Relaxed point defects in BaLaCuTe3 (Cmcm)

Each is one defect in a periodic cell, named by the atoms that it adds and removes. Nearby atoms may have rearranged, and its site needn't be the most stable one. Unless it was free, the lattice is the bulk crystal's, which may come from another functional.

La in place of one Te atom (Ba8Cu8La9Te23, charge +2, atomic moments summing to 0.4 μB), relaxed in r2SCAN+rVV10:
48
Lattice="-6.785 -7.3956 0 4.5233 0 11.8695 -11.3084 7.3956 0" pbc="T T T"
La -11.325 7.256 0.013
La -13.482 -0.162 0.06
La -4.575 -0.101 0.112
La -9.022 -0.105 0.24
Te -15.702 1.957 0.671
Te -9.147 -5.424 0.786
Te -11.287 2.022 0.903
Te -6.785 2.026 0.961
Ba -6.712 -3.796 2.206
Ba -2.291 -3.6 2.853
Ba -11.284 -3.536 2.889
Cu -15.918 0.579 2.913
Ba -9.102 3.784 2.941
Te -0.027 -0.948 3.048
Cu -2.185 0.596 3.011
Te -13.679 -0.97 3.085
Cu -11.784 0.773 3.089
Cu -6.698 0.553 3.174
Te -8.705 -1.191 3.29
Te -4.531 -0.982 3.258
Te -4.587 -5.209 5.079
Te -6.785 2.349 5.109
Te -2.009 2.376 5.056
Te -11.42 2.259 5.16
La -6.532 -2.627 5.484
La -13.552 0.011 6.039
La -0.031 -0.028 6.044
La -9.094 0.33 6.018
La -4.401 0.552 6.09
Te -11.172 -2.027 6.799
Te -2.517 -1.979 6.782
Te -9.062 5.319 6.816
Cu -6.702 -0.781 7.807
Cu -2.294 -0.44 8.894
Ba -11.335 3.6 8.875
Ba -6.778 3.655 8.904
Cu -11.304 -0.534 8.957
Cu 2.236 -0.536 8.954
Te -9 0.938 9
Te -13.596 0.986 8.984
Te -0.018 0.981 9.009
Ba -4.535 -3.767 9.078
Te -4.582 0.942 9.121
Ba -2.254 3.654 9.081
Te -2.266 -2.126 11.005
Te 2.208 -2.176 11.06
Te -4.538 5.221 11.084
Te -6.704 -2.224 11.221

La in place of one Te atom (Ba8Cu8La9Te23, charge +4, atomic moments summing to 0.4 μB), relaxed in r2SCAN+rVV10:
48
Lattice="-6.785 -7.3956 0 4.5233 0 11.8695 -11.3084 7.3956 0" pbc="T T T"
La -13.598 -0.114 0.048
La -9.037 0.028 0.124
La -4.569 -0.041 0.07
Te -15.814 1.994 0.649
Te -9.126 -5.37 0.811
Te -11.342 2.027 0.853
Te -6.77 2.1 0.886
Ba -6.736 -3.501 2.154
Ba -2.304 -3.641 2.757
Cu -15.883 0.463 2.777
Ba -11.319 -3.54 2.878
Ba -9.103 3.75 2.93
Te -13.624 -1.024 3.014
Te -0.039 -0.993 3.006
Cu -11.347 0.499 3
Cu -6.791 0.524 3.035
Te -8.976 -1.015 3.106
Cu -2.019 0.735 3.077
Te -4.496 -0.864 3.263
Te -4.505 -5.384 4.97
Te -8.501 -4.79 5.013
Te -11.501 2.168 5.075
Te -6.848 2.127 5.152
La -5.837 -2.738 5.649
La -9.302 0.238 5.924
La -4.119 0.891 5.93
La -13.558 -0.17 5.993
La -0.035 -0.11 5.984
Te -2.744 -1.967 6.732
Te -11.187 -2.206 6.799
Te -9.124 5.236 6.785
Cu -2.334 -0.443 8.85
Cu -11.335 -0.662 8.948
Cu 2.197 -0.611 8.941
Te -13.587 0.872 8.908
Te -9.08 0.911 8.932
Te -0.057 0.943 8.928
Ba -11.388 3.578 8.886
Ba -6.851 3.642 8.948
Te -4.61 0.987 8.974
Ba -2.297 3.598 9.214
Ba -4.487 -3.958 9.318
Cu -6.836 -0.228 9.445
Te -2.27 -2.035 10.96
Te 2.145 -2.178 11.073
Te -6.74 -2.144 11.133
Te -4.593 5.205 11.116
La -6.845 7.265 11.858

La in place of one Ba atom (Ba7Cu8La9Te24, charge +1), loosely relaxed in r2SCAN+rVV10:
48
Lattice="-6.785 -7.3956 0 4.5233 0 11.8695 -11.3084 7.3956 0" pbc="T T T"
La -4.511 0.011 0.016
Te -11.282 2.074 0.847
Te -6.767 2.085 0.849
Te -8.971 -5.25 0.933
Te -4.622 -5.216 0.894
Cu -15.883 0.523 2.942
Cu -11.302 0.473 2.947
La -6.767 -3.742 2.966
Ba -2.242 -3.667 2.961
Ba -11.366 -3.606 2.968
Te -8.931 -1.159 2.954
Te -4.583 -1.129 2.977
Te 0.006 -1.055 2.958
Te -13.609 -0.974 2.969
Cu -6.76 0.468 2.95
Cu -2.227 0.455 2.962
Ba -9.021 3.742 2.959
Te -4.621 -5.226 5.004
Te -2.196 2.142 4.994
Te -11.281 2.069 5.055
Te -6.77 2.071 5.064
La -13.592 0.035 5.94
La -9.031 -0.029 5.925
La -4.509 0.009 5.921
La 0.007 -0.023 5.948
Te -11.336 -2.09 6.747
Te -6.76 -2.122 6.748
Te -2.257 -2.101 6.786
Te -9.039 5.295 6.776
Ba -4.521 -3.72 8.939
Cu -11.325 -0.521 8.885
Cu -6.802 -0.526 8.877
Cu -2.251 -0.525 8.928
Cu 2.258 -0.521 8.905
Te -13.583 1.024 8.906
Te -9.056 1.007 8.885
Te -4.514 0.988 8.89
Te 0.007 1.018 8.911
Ba -11.299 3.646 8.888
Ba -6.77 3.639 8.894
Ba -2.273 3.664 8.894
Te -6.818 -2.075 11.036
Te 2.257 -2.112 11.033
Te -4.518 5.298 11.02
Te -2.229 -2.118 11.063
La -9.082 0.037 11.863
La -4.494 -0.014 11.865
La -6.779 7.36 11.851

La in place of one Cu atom (Ba8Cu7La9Te24, charge +2), relaxed in r2SCAN+rVV10:
48
Lattice="-6.785 -7.3956 0 4.5233 0 11.8695 -11.3084 7.3956 0" pbc="T T T"
La -13.6 -0.029 0.027
Te -6.823 2.211 0.598
Te -9.026 -5.225 0.807
Te -15.801 2.119 0.822
Te -11.301 2.098 0.817
Te -4.145 -1.13 2.947
Te 0.008 -0.977 2.946
La -6.789 0.3 2.945
Cu -2.105 0.623 2.933
Ba -6.755 -3.777 2.955
Te -9.406 -1.129 2.983
Te -13.61 -1.013 2.99
Cu -15.835 0.525 2.958
Cu -11.483 0.587 2.982
Ba -13.482 3.596 2.964
Ba -4.596 3.672 2.96
Ba -9.115 3.845 2.973
Te -4.512 -5.271 5.09
Te -11.299 2.117 5.13
Te -2.25 2.136 5.087
Te -6.788 2.19 5.312
La 0.043 -0.002 5.908
La -4.341 -0.052 6.037
La -13.608 0.012 5.955
La -9.184 -0.02 6.082
Te -6.761 -2.03 6.667
Te -11.361 -2.118 6.785
Te -9.065 5.284 6.787
Te -2.185 -2.131 6.856
Cu -6.779 -0.515 8.846
Te 0.01 1.049 8.846
Ba -2.271 3.668 8.822
Ba -4.499 -3.743 8.906
Cu -11.307 -0.517 8.899
Cu 2.261 -0.511 8.89
Te -13.566 1.027 8.902
Te -4.513 1.034 8.894
Ba -6.797 3.654 8.91
Cu -2.25 -0.521 8.955
Te -9.046 1.013 8.952
Ba -11.296 3.637 8.99
Te -6.832 -2.131 10.952
Te -9.001 5.297 11.019
Te -4.529 5.28 11.01
Te -2.249 -2.007 11.159
La 0.161 0.02 11.719
La -13.53 0.021 11.849
La -4.686 -0.045 11.754

Cu in place of one Te atom (Ba8Cu9La8Te23, charge +1), loosely relaxed in r2SCAN+rVV10:
48
Lattice="-6.785 -7.3956 0 4.5233 0 11.8695 -11.3084 7.3956 0" pbc="T T T"
La -9.027 -0.014 0.002
La -4.52 -0.014 0.003
Te -9.038 -5.305 0.833
Te -15.796 2.037 0.826
Te -11.331 2.05 0.873
Te -6.774 2.115 0.864
Cu -15.969 0.511 2.926
Cu -2.303 0.495 2.943
Ba -6.776 -3.668 2.951
Ba -2.274 -3.678 2.963
Ba -11.322 -3.601 2.968
Te -9.028 -1.021 2.972
Te -4.539 -1.024 2.964
Te -0.021 -1.035 2.952
Cu -13.564 -0.178 2.961
Cu -11.161 0.541 2.984
Cu -6.761 0.528 2.985
Ba -9.012 3.806 2.976
Te -4.494 -5.377 5.051
Te -11.322 2.063 5.085
Te -6.786 2.123 5.096
Te -2.257 2.086 5.063
La -13.557 -0.094 5.943
La -9.027 -0.021 5.941
La -4.52 -0.014 5.929
La -0.015 -0.033 5.935
Te -9.047 5.237 6.727
Te -11.295 -2.135 6.772
Te -6.777 -2.122 6.798
Te -2.271 -2.134 6.771
Ba -4.511 -3.78 8.914
Cu -11.318 -0.569 8.92
Cu -6.792 -0.564 8.939
Cu -2.273 -0.552 8.899
Cu 2.26 -0.569 8.866
Te -13.566 0.959 8.86
Te -9.055 0.964 8.943
Te -4.53 0.977 8.905
Te 0.006 0.969 8.897
Ba -11.317 3.631 8.89
Ba -6.786 3.608 8.887
Ba -2.252 3.594 8.896
Te -2.252 -2.129 11.034
Te -4.526 5.233 11.045
Te -9.06 5.261 11.005
Te -6.776 -2.154 11.071
La -6.796 7.356 11.848
La -9.04 -0.108 11.859

Cu in place of one Te atom (Ba8Cu9La8Te23, charge +3), relaxed in r2SCAN+rVV10:
48
Lattice="-6.785 -7.3956 0 4.5233 0 11.8695 -11.3084 7.3956 0" pbc="T T T"
La -4.471 -0.027 0.014
La -11.245 7.335 0.054
Te -11.3 2.018 0.678
Te -6.794 2.118 0.783
Te -8.935 -5.348 0.863
Te -15.374 1.803 1.315
Cu -13.073 1.274 2.473
Cu -10.74 0.492 2.659
Ba -9.134 3.682 2.829
Te -8.935 -1.192 2.879
Cu -6.874 0.59 2.918
Ba -4.476 3.571 2.933
Te -0.029 -1.037 3.043
Te -4.665 -0.884 2.991
Cu -2.32 0.513 3.006
Ba -6.738 -3.74 3.052
Cu -4.973 -6.749 3.361
Ba -2.451 -3.257 3.451
Te -11.577 1.786 4.695
Te -6.932 2.152 5.038
Te -2.289 2.101 5.126
Te -4.571 -5.297 5.385
La -9.09 -0.102 5.815
La -0.093 -0.017 6.036
La -4.609 0.058 5.955
La -13.701 -0.118 6.09
Te -11.375 -2.159 6.716
Te -6.812 -2.113 6.73
Te -2.332 -2.111 6.823
Te -9.124 5.199 6.772
Te -9.091 0.964 8.772
Ba -2.26 3.562 8.792
Ba -4.513 -3.825 8.888
Ba -0.017 -3.731 8.948
Cu -11.33 -0.577 8.858
Cu -6.777 -0.579 8.862
Cu 2.222 -0.617 8.948
Te -13.555 0.931 8.934
Te -4.535 0.971 8.911
Ba -6.813 3.595 8.904
Cu -2.253 -0.555 8.966
Te -0.006 0.964 8.96
Te -6.74 -2.207 10.978
Te -4.503 5.22 11.01
Te -2.198 -2.194 11.071
Te -8.989 5.25 11.105
La -8.954 -0.16 11.55
La -4.426 -0.103 11.794

Cu in place of one Te atom (Ba8Cu9La8Te23, charge -1), loosely relaxed in r2SCAN+rVV10:
48
Lattice="-6.785 -7.3956 0 4.5233 0 11.8695 -11.3084 7.3956 0" pbc="T T T"
La -4.542 0.014 -0.001
La -9.045 0.006 0.068
La -13.563 -0.127 0.285
Te -9.073 -5.269 0.803
Te -15.837 2.053 0.825
Te -11.286 2.056 0.943
Te -6.772 2.15 0.884
Ba -6.757 -3.704 2.932
Te -0.108 -0.988 2.888
Cu -15.699 0.26 2.948
Cu -2.31 0.529 2.923
Ba -2.278 -3.688 2.955
Ba -11.307 -3.455 2.973
Te -8.896 -0.997 3.04
Te -4.526 -1.021 2.969
Cu -13.509 -0.762 2.964
Cu -11.313 0.228 2.977
Cu -6.708 0.559 2.997
Ba -9.018 3.949 2.981
Te -11.297 2.066 5.021
Te -4.537 -5.34 5.051
Te -2.272 2.116 5.052
Te -6.776 2.171 5.097
La -13.581 -0.125 5.635
La -4.527 0.033 5.938
La -0.015 -0.02 5.876
La -9.05 0.061 6.01
Te -9.094 5.242 6.739
Te -11.284 -2.105 6.786
Te -6.775 -2.073 6.804
Te -2.285 -2.117 6.764
Te -13.593 0.919 8.722
Ba -4.518 -3.792 8.878
Cu -11.318 -0.555 8.941
Cu 2.223 -0.55 8.867
Cu -6.742 -0.513 8.942
Cu -2.274 -0.532 8.885
Te -4.506 1.025 8.932
Te -0.026 0.996 8.871
Ba -11.323 3.569 8.891
Ba -6.806 3.639 8.894
Ba -2.259 3.683 8.929
Te -9.041 0.934 9.077
Te -2.269 -2.109 11.013
Te 2.224 -2.11 11.006
Te -6.745 -2.128 11.051
Te -4.565 5.253 11.065
La -2.283 -7.367 11.773

Cu in place of one Te atom (Ba8Cu9La8Te23, charge -3), relaxed in r2SCAN+rVV10:
48
Lattice="-6.785 -7.3956 0 4.5233 0 11.8695 -11.3084 7.3956 0" pbc="T T T"
La -9.02 0.02 0.079
La -13.545 -0.178 0.402
Te -9.07 -5.267 0.812
Te -15.866 2.046 0.806
Te -11.247 2.064 0.896
Te -6.758 2.139 0.889
Ba -6.771 -3.688 2.925
Te -0.121 -1.005 2.878
Cu -15.702 0.284 2.95
Cu -2.31 0.515 2.925
Ba -13.569 3.605 2.944
Ba -11.335 -3.408 2.989
Te -4.514 -1.038 2.967
Cu -13.578 -0.893 2.961
Cu -11.455 0.281 2.988
Cu -6.721 0.544 3.007
Ba -9.022 3.935 2.996
Te -8.924 -0.977 3.051
Te -2.273 2.123 5.034
Te -4.565 -5.325 5.065
Te -11.267 2.084 5.102
Te -6.751 2.163 5.116
La -13.566 -0.158 5.514
La -0.019 -0.012 5.858
La -4.522 0.052 5.934
La -9.028 0.085 6.034
Te -9.105 5.263 6.739
Te -11.263 -2.103 6.785
Te -6.755 -2.074 6.813
Te -2.279 -2.111 6.783
Te -13.593 0.9 8.678
Ba -4.501 -3.787 8.884
Ba -9.036 -3.676 8.938
Cu -11.305 -0.528 8.927
Cu -6.73 -0.504 8.943
Cu -2.261 -0.515 8.9
Cu 2.208 -0.538 8.866
Te -4.49 1.037 8.934
Te -0.023 1.015 8.861
Ba -11.314 3.54 8.858
Ba -6.802 3.654 8.877
Te -9.023 0.925 9.125
Te -6.719 -2.136 11.046
Te -2.238 -2.117 11.011
Te 2.207 -2.115 10.988
Te -4.576 5.262 11.04
La -2.293 -7.357 11.754
La -0.022 0.036 11.867

Cu in place of one Te atom (Ba8Cu9La8Te23, charge +2, atomic moments summing to 0.5 μB), loosely relaxed in r2SCAN+rVV10:
48
Lattice="-6.785 -7.3956 0 4.5233 0 11.8695 -11.3084 7.3956 0" pbc="T T T"
La -9.054 -0.054 0.004
Te -8.994 -5.322 0.826
Te -6.824 2.104 0.841
Te -15.656 1.978 0.955
Te -11.477 1.972 0.965
Cu -13.488 0.72 2.719
Ba -4.5 3.669 2.948
Ba -6.746 -3.674 2.965
Te -9.017 -1.079 2.971
Te 0.062 -0.982 2.975
Te -4.558 -0.946 2.971
Cu -11.042 0.503 3.029
Cu -6.799 0.539 2.965
Cu -2.256 0.524 2.965
Ba -9.069 3.729 2.961
Ba -2.286 -3.439 3.083
Cu -15.927 0.566 3.095
Te -11.371 2.036 5.071
Te -6.821 2.122 5.084
Te -2.247 2.096 5.094
Te -4.474 -5.293 5.156
La -13.597 -0.111 5.917
La -9.042 -0.046 5.931
La -4.536 0.009 5.953
La -0.01 0 5.959
Te -11.327 -2.146 6.723
Te -9.077 5.233 6.72
Te -6.779 -2.116 6.778
Te -2.267 -2.107 6.759
Te -13.553 0.939 8.848
Ba -6.82 3.599 8.841
Ba -2.258 3.572 8.837
Ba -4.505 -3.79 8.882
Cu -11.325 -0.605 8.888
Cu -6.802 -0.568 8.924
Cu 2.268 -0.58 8.872
Cu -2.279 -0.549 8.91
Te -9.081 0.947 8.919
Te -4.551 0.975 8.933
Te 0.009 0.962 8.908
Ba -11.321 3.649 8.89
Te -6.765 -2.195 11.035
Te -2.259 -2.145 11.037
Te -4.574 5.175 11.017
Te -9.036 5.259 11.025
La -9.06 -0.228 11.752
La -6.774 7.36 11.846
La 0.005 -0.017 11.861

Cu in place of one Te atom (Ba8Cu9La8Te23, charge -2, atomic moments summing to 0.4 μB), relaxed in r2SCAN+rVV10:
48
Lattice="-6.785 -7.3956 0 4.5233 0 11.8695 -11.3084 7.3956 0" pbc="T T T"
La -9.043 0.012 0.077
La -13.55 -0.147 0.404
Te -9.081 -5.271 0.815
Te -15.856 2.067 0.79
Te -11.257 2.08 0.89
Te -6.757 2.132 0.888
Ba -6.775 -3.689 2.921
Te -0.11 -1.008 2.878
Cu -15.695 0.282 2.929
Cu -2.303 0.515 2.928
Ba -11.323 -3.407 2.977
Te -4.513 -1.037 2.966
Cu -13.559 -0.861 2.965
Cu -11.425 0.287 2.996
Cu -6.72 0.541 3.009
Ba -13.566 3.634 2.95
Ba -9.024 3.95 2.99
Te -8.923 -0.979 3.054
Te -2.277 2.113 5.045
Te -4.558 -5.326 5.064
Te -11.275 2.098 5.106
Te -6.759 2.156 5.11
La -13.567 -0.142 5.522
La -4.515 0.03 5.938
La -0.009 -0.022 5.854
La -9.051 0.075 6.042
Te -9.08 5.26 6.737
Te -11.286 -2.105 6.779
Te -6.766 -2.071 6.805
Te -2.276 -2.119 6.765
Te -13.589 0.903 8.689
Ba -4.511 -3.797 8.88
Ba -9.036 -3.687 8.939
Cu -11.314 -0.548 8.934
Cu -6.738 -0.51 8.943
Cu -2.276 -0.529 8.877
Cu 2.221 -0.546 8.862
Te -4.499 1.033 8.935
Te -0.027 1 8.857
Ba -11.312 3.544 8.87
Ba -6.803 3.643 8.895
Te -9.031 0.925 9.122
Te -2.26 -2.105 11.005
Te 2.222 -2.114 10.994
Te -6.738 -2.119 11.061
Te -4.553 5.267 11.058
La -2.283 -7.364 11.759
La -0.005 0.014 11.86

Cu in place of one Ba atom (Ba7Cu9La8Te24, charge -1), relaxed in r2SCAN+rVV10:
48
Lattice="-6.785 -7.3956 0 4.5233 0 11.8695 -11.3084 7.3956 0" pbc="T T T"
La -13.573 -0.007 0.008
La -11.309 7.299 0.048
La -4.485 0.026 0.075
La -9.08 0.077 0.084
Cu -6.755 -4.272 0.263
Te -8.992 -5.29 0.869
Te -15.849 2.071 0.87
Te -11.359 2.139 0.908
Te -6.749 2.143 0.87
Ba -11.201 -3.604 3.026
Ba -2.385 -3.619 3.045
Te -13.552 -1.004 2.981
Te -8.962 -1.024 2.989
Te -4.603 -1.029 2.983
Te -0.041 -1.04 3.01
Cu -15.869 0.488 3.02
Cu -11.172 0.496 3.008
Cu -2.381 0.492 3.019
Cu -6.776 0.571 2.999
Ba -9.038 3.77 3.005
Te -4.54 -5.298 5.115
Te -11.311 2.117 5.114
Te -6.779 2.149 5.126
Te -2.249 2.118 5.109
La -13.59 0.031 5.95
La -9.023 0.001 5.927
La -4.517 0.022 5.924
La -0.015 0.079 5.927
Te -11.305 -2.079 6.808
Te -6.783 -2.078 6.84
Te -2.263 -2.113 6.754
Te -9.059 5.314 6.81
Cu -2.259 -0.457 8.774
Ba -4.54 -3.74 8.887
Cu -11.309 -0.507 8.943
Cu -6.781 -0.519 8.94
Te -9.052 1.025 8.92
Te -4.514 1.017 8.932
Te 0.011 1.003 8.94
Ba -6.781 3.638 8.885
Ba -2.243 3.64 8.895
Ba -11.324 3.658 8.879
Cu 2.273 -0.525 8.953
Te -13.571 1.01 8.956
Te 2.227 -2.146 11.044
Te -2.277 -2.002 10.992
Te -4.505 5.259 11.036
Te -6.771 -2.084 11.08

Cu in place of one La atom (Ba8Cu9La7Te24, charge -2), loosely relaxed in r2SCAN+rVV10:
48
Lattice="-6.785 -7.3956 0 4.5233 0 11.8695 -11.3084 7.3956 0" pbc="T T T"
La -9.054 0.005 0.005
La -13.66 0.051 0.064
Cu -11.334 5.476 0.32
Te -9.11 -5.252 0.808
Te -6.804 2.11 0.841
Te -11.28 2.137 0.864
Te -15.753 2.16 0.857
Te -0.018 -0.862 2.672
Ba -6.795 -3.777 2.805
Te -4.571 -1.026 2.94
Cu -2.36 0.559 2.919
Ba -11.302 -3.648 2.957
Ba -2.242 -3.587 2.996
Te -9.028 -1.024 2.975
Cu -11.265 0.534 2.987
Cu -6.796 0.521 2.955
Cu -15.772 0.569 2.951
Ba -9.057 3.849 2.981
Te -13.537 -0.972 3.054
Te -4.543 -5.296 5.111
Te -11.279 2.114 5.11
Te -6.789 2.09 5.084
Te -2.262 2.074 5.088
La -0.006 -0.094 5.753
La -9.039 -0.015 5.95
La -4.524 -0.029 5.922
La -13.568 0.076 6.107
Te -9.051 5.269 6.745
Te -11.301 -2.11 6.777
Te -6.781 -2.118 6.829
Te -2.275 -2.149 6.772
Te -0.031 0.965 8.792
Cu -11.307 -0.518 8.897
Cu -6.774 -0.52 8.933
Cu -2.297 -0.531 8.87
Cu 2.27 -0.507 8.859
Te -9.021 1.005 8.914
Te -4.536 1.021 8.894
Ba -4.494 -3.861 8.986
Ba -11.328 3.576 8.986
Ba -2.274 3.649 8.965
Ba -6.788 3.738 8.977
Te -13.559 0.913 9.119
Te -2.252 -2.057 11.031
Te 2.247 -2.072 11.012
Te -6.808 -2.077 11.059
Te -4.527 5.308 11.061
La 0.089 0.069 11.837

Cu in place of one La atom (Ba8Cu9La7Te24, charge -1, atomic moments summing to 0.7 μB), loosely relaxed in r2SCAN+rVV10:
48
Lattice="-6.785 -7.3956 0 4.5233 0 11.8695 -11.3084 7.3956 0" pbc="T T T"
La -9.042 0.012 -0.001
La -13.64 0.037 0.051
Cu -11.336 5.437 0.348
Te -9.095 -5.247 0.808
Te -6.81 2.129 0.837
Te -15.753 2.199 0.824
Te -11.288 2.162 0.885
Te 0.02 -0.815 2.648
Ba -6.795 -3.74 2.832
Te -4.552 -1.016 2.935
Cu -6.788 0.527 2.942
Cu -15.748 0.61 2.916
Cu -2.34 0.568 2.911
Ba -11.311 -3.643 2.958
Ba -2.251 -3.573 3.045
Te -9.028 -1.008 2.975
Cu -11.279 0.537 3.001
Ba -9.029 3.833 3.001
Te -13.546 -0.957 3.052
Te -4.545 -5.299 5.105
Te -11.277 2.113 5.13
Te -6.784 2.083 5.088
Te -2.256 2.072 5.088
La -0.004 -0.085 5.768
La -4.535 -0.033 5.912
La -9.022 -0.021 5.952
La -13.568 0.066 6.098
Te -2.275 -2.15 6.762
Te -11.298 -2.104 6.773
Te -6.777 -2.124 6.828
Te -9.057 5.263 6.75
Te -0.027 0.958 8.784
Cu -11.326 -0.527 8.911
Cu -6.781 -0.524 8.935
Cu -2.288 -0.539 8.866
Cu 2.244 -0.528 8.868
Te -9.039 0.99 8.919
Te -4.532 1.007 8.88
Ba -6.775 3.698 8.925
Ba -4.507 -3.848 8.984
Ba -11.346 3.555 8.962
Ba -2.274 3.642 8.959
Te -13.593 0.858 9.161
Te -2.254 -2.069 11.019
Te 2.257 -2.095 11.017
Te -6.809 -2.073 11.067
Te -4.537 5.311 11.063
La 0.047 0.092 11.849
